Relaxed point defects in GeO2 (P42/mnm)

Each is one defect in a periodic cell, named by the atoms that it adds and removes. Nearby atoms may have rearranged, and its site needn't be the most stable one. Unless it was free, the lattice is the bulk crystal's, which may come from another functional.

One O vacancy (Ge32O63, charge +2), loosely relaxed in r2SCAN:
95
Lattice="0 8.8212 -5.7401 8.8212 0 -5.7401 -8.8212 0 -5.7401" pbc="T T T"
O 0.899 8.036 -15.832
O -1.338 7.483 -14.373
Ge 4.403 8.812 -14.338
O 0.863 3.486 -12.901
O -0.839 5.264 -12.922
Ge -2.185 6.636 -12.912
Ge 2.195 6.613 -12.916
O 5.262 7.944 -12.914
O -3.557 7.981 -12.922
O 0.863 7.969 -12.924
O -1.347 3.078 -11.48
Ge -4.393 4.428 -11.48
Ge -0.003 4.411 -11.48
O 1.344 5.74 -11.48
O -3.042 5.779 -11.48
O -5.742 7.473 -11.48
O -1.335 7.486 -11.48
O 3.062 7.456 -11.48
Ge -4.409 8.817 -11.48
Ge 4.408 8.807 -11.48
O -0.783 0.898 -10.093
Ge -2.212 2.22 -10.052
O 0.863 3.486 -10.06
O -3.535 3.566 -10.055
O -5.254 5.285 -10.055
Ge -6.602 6.607 -10.053
O 5.227 3.526 -10.045
O 3.527 5.227 -10.045
O -0.839 5.264 -10.038
Ge -2.185 6.635 -10.049
Ge 2.195 6.612 -10.044
Ge 6.58 6.579 -10.024
O 5.262 7.944 -10.046
O -3.557 7.981 -10.038
O 0.863 7.968 -10.037
Ge 2.316 2.316 -9.892
O -5.714 3.105 -8.703
Ge 0.014 0.014 -8.613
O -3.064 1.337 -8.62
O 5.758 1.337 -8.6
O 1.37 1.369 -8.604
O -1.352 3.057 -8.611
Ge -4.38 4.44 -8.629
Ge -0.008 4.402 -8.599
Ge 4.441 4.44 -8.591
O -7.483 5.757 -8.62
O -3.06 5.76 -8.63
O 1.338 5.757 -8.601
O 5.761 5.76 -8.59
O -5.763 7.469 -8.611
O -1.338 7.483 -8.587
O 3.058 7.469 -8.609
Ge 4.402 8.812 -8.621
O 3.107 3.106 -8.517
Ge -6.506 2.316 -7.329
O -5.337 0.862 -7.16
O -0.852 0.862 -7.183
O 3.55 0.855 -7.169
Ge -2.208 2.194 -7.176
Ge 6.609 2.22 -7.168
O -3.594 3.525 -7.175
O 0.856 3.549 -7.169
O 5.286 3.567 -7.165
O -5.295 5.227 -7.175
O -0.876 5.261 -7.174
O 3.568 5.285 -7.166
Ge -2.241 6.578 -7.197
Ge 2.22 6.607 -7.168
Ge 2.205 2.205 -7.133
O 0.898 8.036 -7.129
Ge 0.001 0 -5.741
O -3.081 1.343 -5.74
O 1.34 1.339 -5.74
O 5.779 1.326 -5.74
O -5.861 2.96 -5.74
O -1.365 3.061 -5.74
O 3.073 3.072 -5.74
Ge -4.396 4.424 -5.74
Ge -0.014 4.407 -5.74
O -3.083 5.737 -5.74
O 1.326 5.778 -5.74
O -1.418 7.403 -5.74
Ge -0.172 8.648 -5.74
O -5.334 0.862 -4.32
O -0.852 0.862 -4.297
O 3.55 0.855 -4.311
Ge -2.208 2.195 -4.304
Ge 2.205 2.205 -4.347
O 0.856 3.549 -4.311
O -0.877 5.261 -4.306
Ge 0.014 0.013 -2.868
O 1.369 1.368 -2.876
O -1.352 3.057 -2.87
Ge -0.008 4.402 -2.882
O -0.784 0.897 -1.389

One O vacancy (Ge32O63, charge +1, atomic moments summing to 0.7 μB), relaxed in r2SCAN:
95
Lattice="0 8.8212 -5.7401 8.8212 0 -5.7401 -8.8212 0 -5.7401" pbc="T T T"
O 0.894 8.019 -15.821
O 1.338 5.765 -14.357
O -1.338 7.482 -14.37
Ge 4.408 8.817 -14.345
O 0.849 3.526 -12.9
O -0.851 5.274 -12.921
Ge -2.194 6.626 -12.914
Ge 2.202 6.615 -12.916
O -3.546 7.97 -12.921
O 0.86 7.964 -12.92
O 5.264 7.951 -12.915
O -1.36 3.084 -11.48
Ge -4.403 4.417 -11.48
Ge -0.009 4.423 -11.48
O -3.055 5.765 -11.48
O 1.347 5.752 -11.48
O -5.737 7.46 -11.48
O -1.34 7.48 -11.48
O 3.062 7.47 -11.48
Ge -4.398 8.811 -11.48
Ge 4.408 8.815 -11.48
O -0.802 0.892 -10.08
Ge -2.212 2.218 -10.05
O 0.848 3.526 -10.061
Ge -6.602 6.608 -10.05
Ge 2.244 2.243 -10.007
O 5.263 3.546 -10.042
O -3.555 3.551 -10.047
O -5.269 5.265 -10.047
O -0.851 5.274 -10.039
O 3.548 5.262 -10.042
Ge -2.194 6.626 -10.047
Ge 2.202 6.615 -10.045
Ge 6.588 6.587 -10.027
O -3.546 7.97 -10.039
O 0.86 7.964 -10.041
O 5.264 7.951 -10.045
Ge 0.012 0.011 -8.61
O -3.057 1.338 -8.617
O 1.353 1.352 -8.604
O -5.749 3.071 -8.628
O -1.347 3.059 -8.613
O 3.072 3.071 -8.593
Ge -4.406 4.414 -8.615
Ge -0.004 4.407 -8.605
Ge 4.415 4.414 -8.606
O -3.066 5.755 -8.626
O 1.339 5.764 -8.603
O 5.755 5.755 -8.594
O -5.761 7.474 -8.613
O -1.339 7.482 -8.59
O 3.06 7.474 -8.607
Ge 4.407 8.817 -8.615
O -5.295 0.847 -7.159
O -0.856 0.859 -7.18
O 3.555 0.859 -7.174
Ge -6.577 2.243 -7.214
Ge -2.205 2.201 -7.176
Ge 2.208 2.207 -7.162
Ge 6.609 2.218 -7.17
O -3.559 3.546 -7.178
O 0.86 3.555 -7.174
O 5.266 3.551 -7.173
O -5.274 5.262 -7.178
O -0.869 5.264 -7.175
O 3.552 5.265 -7.173
Ge -2.234 6.587 -7.193
Ge 2.219 6.608 -7.17
O 0.892 8.017 -7.141
Ge 0.003 0.003 -5.74
O -3.068 1.346 -5.74
O 1.346 1.345 -5.74
O 5.775 1.33 -5.74
O -5.766 3.054 -5.74
O -1.35 3.061 -5.74
O 3.068 3.067 -5.74
Ge -4.399 4.421 -5.74
Ge -0.006 4.407 -5.74
O -3.074 5.747 -5.74
O 1.331 5.773 -5.74
O -1.395 7.426 -5.74
Ge -0.125 8.695 -5.74
O -5.295 0.848 -4.321
O -0.856 0.859 -4.301
O 3.555 0.859 -4.306
Ge -2.205 2.202 -4.304
Ge 2.208 2.207 -4.318
O 0.86 3.555 -4.306
O -0.87 5.264 -4.306
Ge 0.012 0.011 -2.871
O -3.056 1.337 -2.863
O 1.353 1.352 -2.876
O -1.347 3.059 -2.867
Ge -0.004 4.407 -2.876
O -0.802 0.893 -1.4

One Ge vacancy (Ge31O64, charge -4), loosely relaxed in r2SCAN:
95
Lattice="0 8.8212 -5.7401 8.8212 0 -5.7401 -8.8212 0 -5.7401" pbc="T T T"
O 0.908 7.91 -15.721
O -1.359 7.463 -14.347
O 0.842 3.562 -12.92
O -0.857 5.282 -12.915
Ge -2.204 6.617 -12.931
Ge 2.193 6.628 -12.92
O -3.54 7.964 -12.914
O 0.856 7.964 -12.918
O 5.259 7.979 -12.92
O -1.389 3.113 -11.482
Ge -0.014 4.391 -11.482
O -3.062 5.76 -11.482
O 1.345 5.751 -11.482
O -5.709 7.433 -11.482
O -1.354 7.469 -11.481
O 3.07 7.477 -11.482
Ge -4.43 8.808 -11.482
Ge 2.171 2.172 -10.087
Ge 6.65 6.65 -10.086
O -0.91 0.909 -9.98
Ge -2.153 2.153 -10.041
O -3.551 3.55 -10.044
O 5.272 3.548 -10.045
O 0.842 3.562 -10.044
O -5.271 5.272 -10.043
O -0.857 5.282 -10.049
O 3.549 5.274 -10.045
Ge -2.205 6.617 -10.032
Ge 2.193 6.629 -10.044
Ge -6.669 6.669 -10.041
O -3.54 7.964 -10.049
O 0.856 7.965 -10.045
O 5.258 7.978 -10.044
Ge 0 0 -8.758
O -3.118 1.378 -8.589
O 1.359 1.358 -8.608
O 5.704 1.378 -8.634
O -5.761 3.061 -8.594
O -1.378 3.118 -8.589
O 3.06 3.061 -8.63
O 7.443 3.118 -8.635
Ge -4.41 4.411 -8.612
Ge 0 4.411 -8.612
Ge 4.41 4.411 -8.611
O -7.443 5.703 -8.589
O 1.378 5.704 -8.635
O -3.06 5.761 -8.594
O 5.761 5.76 -8.629
O -5.705 7.445 -8.589
O 3.116 7.445 -8.634
O -1.359 7.464 -8.616
O -5.26 0.843 -7.18
O -0.857 0.857 -7.178
O 3.54 0.858 -7.175
Ge -2.193 2.193 -7.179
Ge 2.204 2.204 -7.192
Ge 6.668 2.153 -7.182
O -3.549 3.548 -7.179
O 0.856 3.539 -7.175
O 5.27 3.55 -7.18
O -5.272 5.274 -7.179
O -0.842 5.26 -7.18
O 3.55 5.272 -7.18
Ge 2.152 6.669 -7.182
O 0.908 7.911 -7.242
Ge -6.65 2.172 -7.137
Ge -2.171 6.65 -7.137
Ge 0 0 -5.742
Ge 4.43 0.014 -5.742
O -3.071 1.345 -5.742
O -7.433 1.388 -5.742
O 1.353 1.353 -5.742
O 5.709 1.388 -5.742
O -5.723 3.099 -5.742
O -1.346 3.072 -5.742
O 3.06 3.062 -5.742
Ge -4.411 4.411 -5.742
Ge 0.014 4.43 -5.742
Ge 4.41 4.411 -5.742
O -3.098 5.722 -5.741
O 1.389 5.708 -5.741
O -1.39 7.435 -5.741
O -5.26 0.843 -4.304
O -0.857 0.857 -4.305
O 3.54 0.858 -4.309
Ge -2.193 2.193 -4.304
Ge 2.204 2.204 -4.292
O 0.856 3.539 -4.308
O -0.842 5.26 -4.304
Ge -4.411 0.001 -2.872
Ge 4.41 0.001 -2.871
O 1.359 1.358 -2.876
Ge 0 4.411 -2.872
Ge 0 0 -2.725
O -0.91 0.91 -1.503

One Ge vacancy (Ge31O64, charge -3, atomic moments summing to 0.8 μB), loosely relaxed in r2SCAN:
95
Lattice="0 8.8212 -5.7401 8.8212 0 -5.7401 -8.8212 0 -5.7401" pbc="T T T"
O 0.902 7.917 -15.738
O -1.355 7.467 -14.354
O 0.845 3.559 -12.916
O -0.857 5.281 -12.917
Ge -2.204 6.618 -12.929
Ge 2.193 6.628 -12.919
O -3.54 7.965 -12.917
O 0.856 7.965 -12.921
O 5.262 7.976 -12.916
O -1.382 3.108 -11.482
Ge -0.013 4.4 -11.482
O -3.061 5.76 -11.482
O 1.344 5.754 -11.482
O -5.714 7.44 -11.482
O -1.352 7.47 -11.482
O 3.067 7.478 -11.482
Ge -4.422 8.81 -11.482
Ge 2.179 2.18 -10.081
Ge 6.641 6.642 -10.08
O -0.903 0.903 -9.998
Ge -2.165 2.166 -10.044
O 5.273 3.548 -10.046
O -3.552 3.551 -10.043
O 0.845 3.558 -10.048
O -5.27 5.271 -10.043
O -0.856 5.282 -10.046
O 3.549 5.274 -10.046
Ge -2.204 6.618 -10.035
Ge 2.193 6.628 -10.045
Ge -6.655 6.656 -10.044
O -3.541 7.965 -10.046
O 0.856 7.965 -10.042
O 5.262 7.976 -10.047
Ge 0 0.001 -8.738
O -3.107 1.37 -8.595
O 1.355 1.354 -8.614
O 5.714 1.371 -8.629
O -5.762 3.06 -8.597
O -1.371 3.108 -8.594
O 3.059 3.06 -8.627
O 7.45 3.107 -8.629
Ge -4.411 4.411 -8.61
Ge 0 4.411 -8.612
Ge 4.41 4.411 -8.613
O -7.451 5.714 -8.595
O 1.371 5.714 -8.629
O -3.06 5.762 -8.597
O 5.761 5.761 -8.627
O -5.715 7.451 -8.595
O -1.355 7.468 -8.61
O 3.106 7.451 -8.629
O -5.263 0.846 -7.176
O -0.856 0.857 -7.182
O 3.54 0.857 -7.177
Ge -2.194 2.194 -7.179
Ge 2.204 2.204 -7.189
Ge 6.655 2.166 -7.179
O -3.549 3.548 -7.178
O 0.856 3.54 -7.177
O 5.269 3.551 -7.18
O -5.273 5.273 -7.178
O -0.845 5.264 -7.176
O 3.551 5.271 -7.181
Ge 2.165 6.656 -7.18
O 0.903 7.919 -7.225
Ge -6.642 2.18 -7.143
Ge -2.179 6.642 -7.143
Ge 0 0 -5.742
Ge 4.421 0.013 -5.742
O -3.067 1.344 -5.742
O -7.451 1.37 -5.742
O 1.352 1.352 -5.741
O 5.714 1.382 -5.741
O -5.73 3.093 -5.742
O -1.345 3.068 -5.742
O 3.061 3.062 -5.742
Ge -4.411 4.411 -5.742
Ge 0.012 4.422 -5.742
Ge 4.41 4.411 -5.741
O -3.092 5.729 -5.742
O 1.382 5.714 -5.742
O -1.372 7.451 -5.741
O -5.263 0.846 -4.308
O -0.856 0.857 -4.302
O 3.54 0.857 -4.306
Ge -2.193 2.194 -4.305
Ge 2.204 2.204 -4.294
O 0.856 3.54 -4.306
O -0.846 5.263 -4.308
Ge -4.411 0.001 -2.872
Ge 4.41 0 -2.871
O 1.354 1.354 -2.869
Ge 0 4.411 -2.872
Ge 0 0 -2.745
O -0.903 0.904 -1.485

One interstitial Ge atom (Ge33O64, charge +4), loosely relaxed in r2SCAN:
97
Lattice="0 8.8212 -5.7401 8.8212 0 -5.7401 -8.8212 0 -5.7401" pbc="T T T"
O 0.983 8.068 -15.867
O -1.292 7.425 -14.372
O 1.283 5.801 -14.327
Ge -2.201 6.472 -12.992
O 0.841 3.607 -12.917
O -0.872 5.246 -12.915
Ge 2.209 6.64 -12.911
O -3.463 7.955 -12.936
O 0.872 8.019 -12.927
O 5.276 8.001 -12.931
O 1.349 1.369 -11.48
O -1.328 3.036 -11.481
O 3.032 3.098 -11.481
Ge -0.014 4.426 -11.481
Ge 4.373 4.47 -11.481
O -3.064 5.76 -11.481
O 1.296 5.818 -11.481
O 5.702 5.805 -11.48
O -5.685 7.294 -11.481
O -1.387 7.49 -11.48
O 3.062 7.489 -11.481
Ge -2.765 8.702 -11.479
Ge 8.65 8.79 -11.481
O 5.254 3.618 -10.052
O -5.286 5.235 -10.051
Ge 2.209 6.64 -10.051
Ge 6.58 6.622 -10.052
O -0.905 0.835 -10.033
Ge -2.243 2.214 -10.05
Ge 2.171 2.382 -9.971
O -3.53 3.586 -10.036
O 0.841 3.608 -10.045
O -0.871 5.245 -10.046
O 3.498 5.27 -10.035
Ge -6.642 6.491 -10.011
Ge -2.201 6.47 -9.969
O -3.464 7.953 -10.024
O 0.871 8.019 -10.035
O 5.277 8.001 -10.03
O 5.71 1.397 -8.65
O -5.745 7.458 -8.651
Ge -4.428 0.016 -8.6
Ge -0.015 0.018 -8.61
Ge 4.394 0.016 -8.62
O -3.112 1.397 -8.571
O 1.265 1.427 -8.592
O -5.74 3.087 -8.643
O -1.316 3.054 -8.635
O 3.081 3.088 -8.578
Ge -4.426 4.426 -8.61
Ge -0.015 4.426 -8.586
Ge 4.395 4.427 -8.611
O -3.111 5.764 -8.578
O 1.283 5.801 -8.635
O 5.71 5.765 -8.643
O -1.293 7.425 -8.59
O 3.077 7.457 -8.571
O -5.392 0.895 -7.191
O 3.513 0.852 -7.191
Ge 2.21 2.231 -7.168
Ge 6.579 2.215 -7.171
Ge -6.65 2.381 -7.25
Ge -2.21 2.359 -7.211
O -3.567 3.617 -7.168
O 0.879 3.6 -7.174
O 5.291 3.586 -7.185
O 3.535 5.235 -7.17
O -5.323 5.27 -7.187
O -0.91 5.252 -7.174
Ge 2.179 6.491 -7.21
Ge -2.242 6.622 -7.169
O -1.01 0.79 -7.101
O 0.982 8.067 -7.095
Ge 4.395 0.015 -5.74
Ge -6.108 0.145 -5.74
Ge 0.133 0.068 -5.741
O 1.32 1.426 -5.74
O 5.728 1.364 -5.74
O -3.165 1.557 -5.74
O 3.088 3.049 -5.74
O -1.318 3.077 -5.74
Ge -0.016 4.426 -5.741
Ge 4.415 4.386 -5.74
O 1.285 5.776 -5.74
O -1.353 7.428 -5.741
O -1.012 0.789 -4.382
O -5.391 0.897 -4.29
O 3.512 0.851 -4.29
Ge 2.21 2.231 -4.312
Ge -2.211 2.36 -4.27
O 0.879 3.601 -4.307
O -0.91 5.252 -4.308
Ge -0.017 0.018 -2.872
O 1.263 1.427 -2.89
Ge -0.015 4.426 -2.895
O -1.317 3.054 -2.846
O -0.905 0.835 -1.449

One interstitial Ge atom (Ge33O64, charge +2), loosely relaxed in r2SCAN:
97
Lattice="0 8.8212 -5.7401 8.8212 0 -5.7401 -8.8212 0 -5.7401" pbc="T T T"
O 0.856 7.961 -15.781
O -1.311 7.435 -14.382
O 3.024 7.474 -14.351
O 1.322 5.731 -14.314
O -3.469 7.857 -13.144
Ge -2.187 6.498 -13.002
O 0.801 3.544 -12.899
O -0.836 5.288 -12.9
Ge 2.195 6.626 -12.902
O 0.8 7.95 -12.893
O 5.252 7.953 -12.89
O 3.033 3.048 -11.48
O -1.373 3.084 -11.48
Ge -0.018 4.416 -11.48
Ge 4.398 4.418 -11.48
O 1.337 5.746 -11.48
O -3.065 5.776 -11.48
O -5.913 7.352 -11.48
O 3.035 7.493 -11.48
O 7.455 7.464 -11.481
O -1.587 7.636 -11.48
Ge -3.344 8.57 -11.481
O -0.836 0.881 -10.068
Ge -2.23 2.203 -10.058
O 0.802 3.544 -10.062
O -0.836 5.288 -10.061
O 3.536 5.273 -10.051
Ge 2.195 6.626 -10.059
Ge 6.603 6.609 -10.061
O 0.8 7.95 -10.067
O 5.252 7.953 -10.07
Ge 2.149 2.329 -9.959
O 5.227 3.532 -10.044
O -3.572 3.555 -10.049
O -5.261 5.299 -10.045
Ge -6.69 6.531 -10.011
Ge -2.187 6.498 -9.959
O 3.428 0.967 -9.815
O -3.47 7.857 -9.818
O -5.817 3.151 -8.658
O 5.781 5.677 -8.66
Ge -0.019 0.005 -8.61
O -3.059 1.356 -8.608
O 1.272 1.397 -8.576
O -1.357 3.1 -8.648
O 7.465 3.1 -8.573
O 3.004 3.151 -8.562
Ge -4.429 4.415 -8.61
Ge -0.016 4.415 -8.591
Ge 4.392 4.415 -8.61
O -3.04 5.677 -8.561
O 1.323 5.731 -8.647
O -1.312 7.435 -8.579
O 3.024 7.473 -8.611
Ge 4.393 0.004 -8.547
O -5.395 0.966 -7.406
Ge -6.672 2.329 -7.262
O -0.894 0.87 -7.178
O 3.534 0.878 -7.15
Ge 2.184 2.223 -7.16
Ge 6.591 2.203 -7.162
Ge -2.165 2.303 -7.21
O -3.594 3.532 -7.176
O 0.832 3.553 -7.179
O 5.249 3.555 -7.171
O -5.285 5.273 -7.17
O -0.865 5.279 -7.179
O 3.56 5.299 -7.176
Ge 2.131 6.531 -7.209
Ge -2.218 6.609 -7.161
O 0.857 7.961 -7.18
Ge 4.393 0.005 -5.74
Ge 0.019 0.065 -5.741
Ge -5.497 0.261 -5.74
O -7.272 1.196 -5.74
O 5.752 1.337 -5.74
O 1.333 1.367 -5.74
O -2.945 1.484 -5.74
O -1.332 3.13 -5.74
O 3.034 3.089 -5.74
Ge -0.017 4.417 -5.74
Ge 4.39 4.41 -5.74
O -3.068 5.742 -5.74
O 1.299 5.703 -5.74
Ge -0.051 8.767 -5.74
O -0.894 0.869 -4.303
O 3.534 0.878 -4.33
Ge 2.184 2.223 -4.32
Ge -2.165 2.303 -4.271
O 0.832 3.553 -4.302
O -0.866 5.279 -4.301
Ge -0.019 0.005 -2.871
Ge 4.393 0.004 -2.934
O -3.059 1.355 -2.873
O 1.272 1.398 -2.904
Ge -0.016 4.415 -2.89
O -0.836 0.88 -1.413

One interstitial Ge atom (Ge33O64, charge +3, atomic moments summing to 0.8 μB), loosely relaxed in r2SCAN:
97
Lattice="0 8.8212 -5.7401 8.8212 0 -5.7401 -8.8212 0 -5.7401" pbc="T T T"
O 0.871 7.964 -15.794
O -1.336 7.447 -14.372
O 3.025 7.483 -14.357
O 1.321 5.734 -14.314
O -3.523 7.856 -13.081
Ge -2.189 6.477 -13.004
O 0.799 3.546 -12.902
O -0.834 5.285 -12.904
Ge 2.195 6.627 -12.902
O 0.802 7.955 -12.898
O 5.25 7.951 -12.898
O -1.369 3.079 -11.48
O 3.023 3.061 -11.48
Ge -0.018 4.416 -11.48
Ge 4.395 4.43 -11.48
O -3.057 5.767 -11.481
O 1.333 5.751 -11.48
O -5.829 7.345 -11.481
O 3.033 7.497 -11.48
O 7.446 7.459 -11.48
O -1.565 7.623 -11.48
Ge -3.218 8.572 -11.481
Ge 8.744 8.757 -11.48
O -0.837 0.875 -10.063
Ge -2.23 2.202 -10.059
O 0.799 3.546 -10.058
O -0.834 5.285 -10.057
Ge 2.195 6.627 -10.059
Ge 6.597 6.607 -10.06
O 0.801 7.955 -10.063
O 5.25 7.951 -10.063
Ge 2.153 2.353 -9.957
O 5.226 3.538 -10.045
O -3.567 3.555 -10.046
O -5.261 5.293 -10.047
O 3.532 5.274 -10.047
Ge -6.681 6.522 -10.004
Ge -2.19 6.477 -9.957
O -3.523 7.856 -9.881
O -5.803 3.14 -8.657
O 5.767 5.691 -8.658
Ge -0.018 0.005 -8.61
O -3.06 1.347 -8.604
O 1.299 1.385 -8.588
O -1.355 3.096 -8.647
O 3.018 3.14 -8.563
O 7.466 3.097 -8.573
Ge -4.429 4.415 -8.611
Ge -0.017 4.415 -8.589
Ge 4.392 4.416 -8.61
O -3.054 5.691 -8.563
O 1.321 5.734 -8.647
O -1.336 7.447 -8.589
O 3.025 7.483 -8.604
Ge 4.393 0.005 -8.547
O -5.335 0.974 -7.343
Ge -6.669 2.353 -7.264
O -0.909 0.866 -7.166
O 3.536 0.88 -7.158
Ge 2.19 2.224 -7.161
Ge 6.592 2.202 -7.162
Ge -2.176 2.31 -7.217
O -3.595 3.538 -7.175
O 0.832 3.552 -7.175
O 5.254 3.555 -7.174
O -5.289 5.274 -7.174
O -0.867 5.279 -7.176
O 3.56 5.292 -7.174
Ge 2.14 6.522 -7.216
Ge -2.224 6.607 -7.161
O 0.871 7.964 -7.167
Ge 4.393 0.005 -5.74
Ge 0.044 0.073 -5.74
Ge -5.631 0.26 -5.74
O -7.291 1.207 -5.74
O 5.753 1.333 -5.74
O 1.341 1.371 -5.74
O -3.031 1.488 -5.74
O -1.347 3.112 -5.741
O 3.038 3.086 -5.74
Ge -0.017 4.416 -5.74
Ge 4.392 4.399 -5.74
O -3.073 5.745 -5.74
O 1.312 5.719 -5.74
O -0.909 0.866 -4.315
O 3.536 0.879 -4.323
Ge 2.19 2.224 -4.32
Ge -2.176 2.31 -4.264
O 0.832 3.552 -4.305
O -0.867 5.279 -4.305
O -5.336 0.974 -4.138
Ge -0.018 0.005 -2.871
Ge 4.393 0.005 -2.934
O -3.059 1.347 -2.877
O 1.299 1.384 -2.893
Ge -0.016 4.415 -2.892
O -0.837 0.875 -1.418

O in place of one Ge atom (Ge31O65, charge -2), loosely relaxed in r2SCAN:
96
Lattice="0 8.8212 -5.7401 8.8212 0 -5.7401 -8.8212 0 -5.7401" pbc="T T T"
O 0.882 7.926 -15.732
Ge 0.043 8.81 -14.452
O -1.363 7.486 -14.37
Ge 0.011 4.412 -14.342
O 0.847 3.561 -12.912
O -0.867 5.28 -12.92
Ge -2.202 6.63 -12.929
Ge 2.201 6.62 -12.921
O -3.533 7.973 -12.916
O 0.861 7.96 -12.916
O 5.302 7.989 -12.906
O -1.394 3.107 -11.489
Ge -0.004 4.404 -11.482
Ge -4.451 4.455 -11.47
O 1.355 5.748 -11.486
O -3.07 5.771 -11.487
O -5.716 7.442 -11.48
O -1.343 7.479 -11.489
O 3.086 7.468 -11.488
Ge -4.43 8.813 -11.48
Ge 2.172 2.169 -10.083
O -0.86 5.287 -10.054
O 3.567 5.274 -10.059
Ge -2.201 6.627 -10.055
Ge 2.22 6.606 -10.054
Ge 6.617 6.612 -10.053
O 0.884 7.946 -10.083
O 5.309 7.999 -10.068
Ge -2.212 2.234 -10.022
O -3.575 3.576 -10.045
O 0.84 3.56 -10.046
O 5.299 3.559 -10.028
O -5.297 5.283 -10.033
Ge -6.682 6.683 -10.043
O -3.53 7.973 -10.044
O -0.82 1.072 -9.916
Ge -4.402 -0.001 -8.612
O 1.382 1.348 -8.596
O -3.099 1.375 -8.596
O 5.736 1.364 -8.603
O 7.484 3.042 -8.585
O -5.77 3.053 -8.592
O -1.397 3.142 -8.582
O 3.061 3.069 -8.629
Ge -4.441 4.408 -8.608
Ge 0.007 4.412 -8.617
Ge 4.382 4.423 -8.619
O -7.452 5.718 -8.59
O 1.376 5.717 -8.64
O -3.079 5.76 -8.627
O 5.745 5.769 -8.617
O 3.128 7.442 -8.645
O -5.709 7.452 -8.587
O -1.35 7.471 -8.612
Ge 0.101 8.734 -8.569
Ge -4.412 8.815 -8.61
O -5.252 0.848 -7.184
O -0.849 0.858 -7.188
O 3.556 0.863 -7.173
Ge -2.189 2.197 -7.171
Ge 2.208 2.214 -7.187
Ge 6.536 2.263 -7.162
O 0.854 3.543 -7.177
O -3.542 3.556 -7.179
O 5.237 3.592 -7.176
O -5.259 5.276 -7.172
O -0.858 5.25 -7.186
O 3.532 5.282 -7.183
Ge -2.224 6.58 -7.201
Ge 2.166 6.663 -7.183
O 0.921 7.922 -7.249
Ge -6.635 2.173 -7.13
O 7.891 0.191 -5.885
Ge 0.004 0.008 -5.756
O -1.299 7.308 -5.794
Ge 4.407 0.014 -5.741
O -3.054 1.342 -5.732
O -7.429 1.386 -5.745
O 1.353 1.353 -5.739
O 5.682 1.424 -5.726
O -5.714 3.093 -5.734
O -1.332 3.055 -5.728
O 3.058 3.067 -5.736
Ge -4.402 4.389 -5.741
Ge 0.015 4.427 -5.742
O -3.083 5.741 -5.744
O 1.368 5.726 -5.743
O -0.84 0.83 -4.27
O -5.245 0.854 -4.298
O 3.537 0.85 -4.302
Ge -2.184 2.185 -4.294
Ge 2.197 2.206 -4.291
O 0.85 3.545 -4.302
O -0.87 5.246 -4.296
O 1.329 1.359 -2.866
O -0.93 0.861 -1.422

O in place of one Ge atom (Ge31O65, charge -4), loosely relaxed in r2SCAN:
96
Lattice="0 8.8212 -5.7401 8.8212 0 -5.7401 -8.8212 0 -5.7401" pbc="T T T"
O 0.908 7.918 -15.718
O -1.353 7.446 -14.334
Ge -4.41 8.812 -14.34
Ge 4.412 8.81 -14.334
O 0.857 3.553 -12.909
O -0.857 5.272 -12.897
Ge -2.198 6.615 -12.912
Ge 2.188 6.616 -12.91
O -3.533 7.957 -12.902
O 0.859 7.961 -12.92
O 5.255 7.975 -12.886
O -1.422 3.132 -11.461
Ge -0.018 4.378 -11.469
O 1.352 5.726 -11.476
O 5.719 5.72 -11.467
O -3.063 5.769 -11.462
O -5.701 7.419 -11.464
O -1.343 7.466 -11.472
O 3.077 7.454 -11.476
Ge -4.424 8.8 -11.465
Ge -4.43 4.445 -11.44
Ge 2.185 2.165 -10.079
Ge 6.646 6.621 -10.063
O 0.884 7.918 -10.095
O -0.936 0.914 -9.958
Ge -2.181 2.156 -10.019
O 0.832 3.542 -10.038
O 5.276 3.544 -10.032
O -3.539 3.612 -10.01
O -5.278 5.291 -10.014
O -0.847 5.292 -10.03
O 3.556 5.26 -10.043
Ge -2.191 6.625 -10.011
Ge 2.223 6.587 -10.046
Ge -6.679 6.671 -10.026
O -3.526 7.964 -10.028
O 5.282 7.979 -10.034
Ge -0.01 0.001 -8.763
O -3.135 1.386 -8.565
O 1.355 1.358 -8.605
O 5.683 1.387 -8.634
O -5.738 3.075 -8.583
O -1.383 3.116 -8.573
O 3.062 3.062 -8.62
O 7.38 3.124 -8.583
Ge -4.404 4.43 -8.585
Ge 0 4.397 -8.6
Ge 4.399 4.418 -8.616
Ge 8.815 4.381 -8.589
O -7.454 5.699 -8.578
O 1.394 5.675 -8.637
O -3.047 5.789 -8.566
O 5.753 5.756 -8.609
O -5.707 7.437 -8.575
O 3.126 7.42 -8.629
O -1.338 7.498 -8.592
Ge 0.157 8.699 -8.571
O -5.244 0.83 -7.158
O 3.529 0.847 -7.171
O -0.861 0.855 -7.186
Ge -2.198 2.192 -7.163
Ge 2.201 2.197 -7.187
O 0.86 3.533 -7.161
O -3.533 3.554 -7.164
O 5.224 3.597 -7.16
O -5.267 5.273 -7.162
O -0.835 5.251 -7.17
O 3.546 5.272 -7.167
Ge 2.184 6.62 -7.165
O 0.924 7.833 -7.234
Ge -6.646 2.147 -7.137
Ge 6.488 2.245 -7.127
Ge -2.152 6.661 -7.109
O 7.331 0.722 -6.751
Ge 0.001 0.012 -5.772
Ge 4.412 0.011 -5.716
O -3.063 1.338 -5.723
O 1.366 1.35 -5.742
O -7.4 1.364 -5.721
O -5.717 3.092 -5.736
O -1.34 3.06 -5.724
O 3.063 3.075 -5.733
Ge -4.398 4.394 -5.735
Ge 0.013 4.418 -5.721
O 1.396 5.681 -5.713
O -1.328 7.352 -5.697
O 5.494 1.525 -5.629
O -5.256 0.827 -4.287
O -0.826 0.837 -4.326
O 3.512 0.806 -4.291
Ge -2.171 2.171 -4.282
Ge 2.246 2.213 -4.292
O 0.845 3.503 -4.282
O -0.851 5.221 -4.274
O 1.507 1.287 -2.919
O -0.338 1.186 -1.753
